Relaxed structures: I-42d ZnCN2(100) on I4mm Pb2ZrTiO6(100) [perovskite (110)]

1 cell of ZnCN2(100) on 1 of Pb2ZrTiO6(100), with [001] along [010]; the film is strained by +4.3% and −4.7% in the plane and −0.6% along its normal. The learned potential PET-MAD placed the film on the substrate, for up to three pairs of terminations. DFT then relaxed up to 6 Å on each side of the interface, with the rest of the substrate held and the rest of the film rigid, and the same atoms of each slab alone.

The strained slab of I-42d ZnCN2(100) alone (20 C, 40 N and 20 Zn atoms), relaxed in r2SCAN+rVV10:
80
Lattice="5.683 0 0 0 8.287 0 0 0 35.84" pbc="T T F"
N 0.498 7.48 6.783
C 1.626 7.578 7.158
Zn 4.516 6.917 7.46
N 2.805 7.777 7.548
N 4.623 5.429 8.708
C 0.122 5.048 8.911
N 1.25 4.689 9.044
Zn 2.856 0.484 9.202
Zn 3.006 5.047 9.698
C 0.139 0.965 9.819
N 4.68 0.539 9.867
N 1.294 1.374 9.894
N 2.752 6.797 10.925
N 3.299 3.574 11.09
Zn 1.588 2.659 11.447
C 1.628 6.775 11.423
C 4.441 3.517 11.524
Zn 4.483 7.589 11.518
N 0.502 6.679 11.891
N 5.587 3.551 11.962
N 4.229 0.626 13.014
N 1.885 1.355 13.008
C 3.056 0.989 13.068
Zn 0.216 5.132 13.169
Zn 0.215 0.994 14.022
C 3.053 5.14 14.119
N 1.888 4.765 14.178
N 4.225 5.505 14.177
N 5.626 2.54 15.317
N 0.489 7.725 15.306
C 4.478 2.578 15.758
Zn 1.637 3.507 15.758
Zn 4.476 6.765 15.756
C 1.634 7.689 15.754
N 3.329 2.539 16.2
N 2.781 7.728 16.201
N 1.388 4.769 17.335
N 4.727 5.499 17.329
C 0.214 5.133 17.39
Zn 3.058 0.988 17.491
Zn 3.057 5.137 18.344
C 0.211 0.996 18.44
N 4.729 0.622 18.5
N 1.383 1.361 18.498
N 3.33 3.582 19.628
N 2.784 6.684 19.638
Zn 1.635 2.621 20.078
C 4.476 3.546 20.075
C 1.636 6.722 20.08
Zn 4.479 7.65 20.08
N 5.622 3.584 20.523
N 0.487 6.683 20.521
N 4.229 0.626 21.657
C 3.056 0.989 21.711
N 1.885 1.355 21.651
Zn 0.216 5.132 21.812
Zn 0.215 0.994 22.665
N 1.888 4.765 22.821
C 3.053 5.14 22.762
N 4.225 5.505 22.819
N 5.588 2.563 23.886
N 0.516 7.739 23.947
C 4.441 2.589 24.314
Zn 4.492 6.82 24.297
Zn 1.589 3.47 24.4
C 1.621 7.621 24.443
N 3.297 2.528 24.738
N 2.733 7.552 24.974
N 1.272 4.755 25.932
C 0.12 5.171 25.999
N 4.672 5.617 25.954
Zn 3.007 1.094 26.144
Zn 2.802 5.788 26.527
N 1.238 1.416 26.768
C 0.111 1.065 26.927
N 4.614 0.698 27.137
N 2.777 6.66 28.259
Zn 4.505 7.485 28.375
C 1.614 6.859 28.679
N 0.491 6.976 29.069

The interface (20 C, 40 N, 42 O, 14 Pb, 7 Ti, 20 Zn and 7 Zr atoms), relaxed in r2SCAN+rVV10:
150
Lattice="5.683 0 0 0 8.287 0 0 0 56" pbc="T T F"
O 4.354 2.398 7.312
O 1.814 6.647 7.351
Pb 3.121 4.222 8.035
Pb 2.779 0.2 8.311
O 5.481 4.531 8.443
O 0.293 0.46 8.542
Zr 0.247 6.495 8.486
Ti 5.592 2.329 8.578
O 1.728 2.713 9.427
O 4.044 6.805 9.69
O 4.578 2.457 10.071
O 1.276 6.538 10.125
O 2.655 0.429 11.146
Zr 2.811 2.402 11.179
Ti 2.923 6.496 11.175
Pb 0.16 0.108 11.323
O 3.03 4.661 11.252
Pb 5.585 4.305 11.375
O 1.462 6.78 12.627
O 4.221 6.78 12.627
O 1.379 2.637 12.71
O 4.304 2.637 12.71
Pb 2.841 0.069 14.089
O 0 0.53 14.089
Ti 0 2.364 14.089
Pb 2.841 4.212 14.089
O 0 4.537 14.089
Zr 0 6.49 14.089
O 1.379 2.637 15.469
O 4.304 2.637 15.469
O 1.462 6.78 15.552
O 4.221 6.78 15.552
Pb 0 0.069 16.931
O 2.841 0.393 16.931
Zr 2.841 2.346 16.931
Pb 0 4.212 16.931
O 2.841 4.674 16.931
Ti 2.841 6.507 16.931
O 1.462 6.78 18.31
O 4.221 6.78 18.31
O 1.379 2.637 18.393
O 4.304 2.637 18.393
Pb 2.841 0.069 19.773
O 0 0.53 19.773
Ti 0 2.364 19.773
Pb 2.841 4.212 19.773
O 0 4.537 19.772
Zr 0 6.49 19.773
O 4.08 6.772 21.088
O 1.379 2.637 21.152
O 4.304 2.637 21.152
O 1.4 6.781 21.287
Pb 5.612 0.119 22.547
Pb 0.139 4.347 22.468
O 2.647 4.646 22.565
Ti 2.824 6.474 22.634
Zr 2.861 2.446 22.677
O 3.047 0.461 22.788
O 4.464 6.487 23.627
O 1.037 2.368 23.758
O 1.591 6.836 24.067
O 3.807 2.774 24.568
O 5.258 0.42 25.131
Ti 5.651 2.273 25.226
Pb 2.831 0.216 25.313
Zr 5.535 6.449 25.319
O 0.372 4.515 25.353
Pb 2.467 3.998 26.235
O 3.727 6.4 26.23
O 1.063 2.223 26.605
N 0.461 7.035 27.564
Zn 4.189 6.819 28.039
C 1.481 7.515 28.032
N 2.554 7.955 28.433
N 4.571 1.939 29.387
N 4.081 5.49 29.544
Zn 2.834 1.16 29.69
C 0.008 1.953 29.802
C 2.933 5.34 29.953
N 1.176 2.008 30.271
N 1.798 5.131 30.33
Zn 5.677 5.728 30.621
N 3.248 0.048 31.48
Zn 1.55 3.451 31.484
N 5.53 7.459 31.541
C 4.382 7.91 31.555
C 4.387 3.786 32.395
N 5.524 4.285 32.365
Zn 1.553 7.961 32.356
N 3.268 3.326 32.49
N 1.278 1.195 33.65
N 1.824 6.38 33.66
C 0.133 1.231 34.097
Zn 2.974 2.156 34.099
Zn 0.13 5.413 34.101
C 2.972 6.342 34.102
N 4.669 1.193 34.544
N 4.121 6.381 34.543
N 2.723 3.422 35.672
C 1.553 3.787 35.733
N 0.38 4.151 35.678
Zn 4.392 7.932 35.834
Zn 4.393 3.783 36.687
N 2.721 0.011 36.843
N 0.384 7.559 36.841
C 1.556 7.924 36.783
N 4.666 2.236 37.981
N 4.12 5.338 37.971
Zn 2.971 1.27 38.423
C 0.131 2.198 38.423
C 2.974 5.375 38.418
Zn 0.132 6.299 38.421
N 1.28 2.238 38.864
N 1.828 5.336 38.866
N 3.221 0.007 40
N 5.565 7.565 39.994
C 4.394 7.931 40.054
Zn 1.551 3.788 40.155
Zn 1.552 7.926 41.008
C 4.398 3.78 41.105
N 3.225 3.416 41.162
N 5.562 4.155 41.164
N 1.278 1.195 42.292
N 1.824 6.38 42.303
C 0.133 1.231 42.739
Zn 2.974 2.156 42.742
Zn 0.13 5.413 42.744
C 2.972 6.342 42.744
N 4.669 1.193 43.187
N 4.121 6.381 43.186
N 2.69 3.336 44.368
C 1.551 3.784 44.41
N 0.412 4.232 44.37
Zn 4.394 7.931 44.429
Zn 4.393 3.78 45.313
C 1.551 7.928 45.323
N 2.704 0.048 45.373
N 0.398 7.522 45.374
N 4.72 2.249 46.547
N 4.064 5.318 46.541
Zn 3.042 1.379 46.911
Zn 0.061 6.184 46.904
C 0.129 1.928 47.016
C 2.975 5.64 47.013
N 1.192 1.599 47.498
N 1.913 5.968 47.498
Zn 1.556 7.918 48.536
N 3.341 0.247 48.689
N 5.45 7.313 48.686
C 4.395 7.923 48.713

The strained slab of I-42d ZnCN2(100) alone (20 C, 40 N and 20 Zn atoms), relaxed in r2SCAN+rVV10:
80
Lattice="5.683 0 0 0 8.287 0 0 0 33.6" pbc="T T F"
N 2.603 0.21 6.525
N 0.489 7.279 6.523
C 1.546 7.888 6.494
Zn 4.389 7.892 6.675
N 4.755 1.592 7.689
N 4.019 5.894 7.688
C 0.133 1.893 8.197
C 2.958 5.593 8.195
Zn 2.911 1.329 8.305
Zn 0.181 6.157 8.3
N 1.226 2.191 8.686
N 1.865 5.295 8.684
N 3.235 0.01 9.844
N 5.539 7.473 9.843
Zn 1.547 3.744 9.899
C 4.387 7.885 9.909
N 3.248 3.294 10.848
C 4.388 3.744 10.805
N 5.529 4.193 10.85
Zn 1.545 7.885 10.771
N 1.272 1.153 12.028
N 1.818 6.338 12.039
C 0.126 1.19 12.475
Zn 2.967 2.114 12.478
Zn 0.123 5.372 12.48
C 2.966 6.3 12.48
N 4.662 1.151 12.923
N 4.114 6.34 12.922
N 2.717 3.38 14.051
C 1.546 3.746 14.112
N 0.373 4.109 14.057
Zn 4.386 7.89 14.213
Zn 4.387 3.741 15.065
N 0.377 7.518 15.22
C 1.549 7.882 15.162
N 2.714 8.257 15.221
N 4.113 5.297 16.35
N 4.659 2.195 16.36
Zn 2.965 1.228 16.801
C 0.124 2.157 16.802
C 2.967 5.333 16.797
Zn 0.125 6.258 16.799
N 1.273 2.196 17.243
N 1.821 5.295 17.244
N 5.558 7.524 18.372
C 4.388 7.89 18.433
N 3.214 8.253 18.378
Zn 1.544 3.747 18.534
Zn 1.545 7.885 19.387
N 3.219 3.374 19.541
C 4.391 3.739 19.483
N 5.556 4.114 19.543
N 1.272 1.153 20.671
N 1.818 6.338 20.681
C 0.126 1.19 21.118
Zn 2.967 2.114 21.121
Zn 0.123 5.372 21.123
C 2.966 6.3 21.123
N 4.662 1.151 21.566
N 4.114 6.34 21.564
N 2.684 3.294 22.747
N 0.405 4.19 22.748
C 1.544 3.742 22.789
Zn 4.387 7.89 22.808
Zn 4.387 3.739 23.691
C 1.545 7.887 23.702
N 2.697 0.007 23.751
N 0.392 7.481 23.753
N 4.713 2.208 24.926
N 4.058 5.276 24.92
Zn 3.035 1.338 25.29
Zn 0.054 6.143 25.282
C 0.122 1.887 25.395
C 2.968 5.599 25.392
N 1.185 1.558 25.877
N 1.906 5.926 25.877
Zn 1.55 7.877 26.915
N 3.334 0.206 27.068
N 5.443 7.272 27.064
C 4.388 7.882 27.092
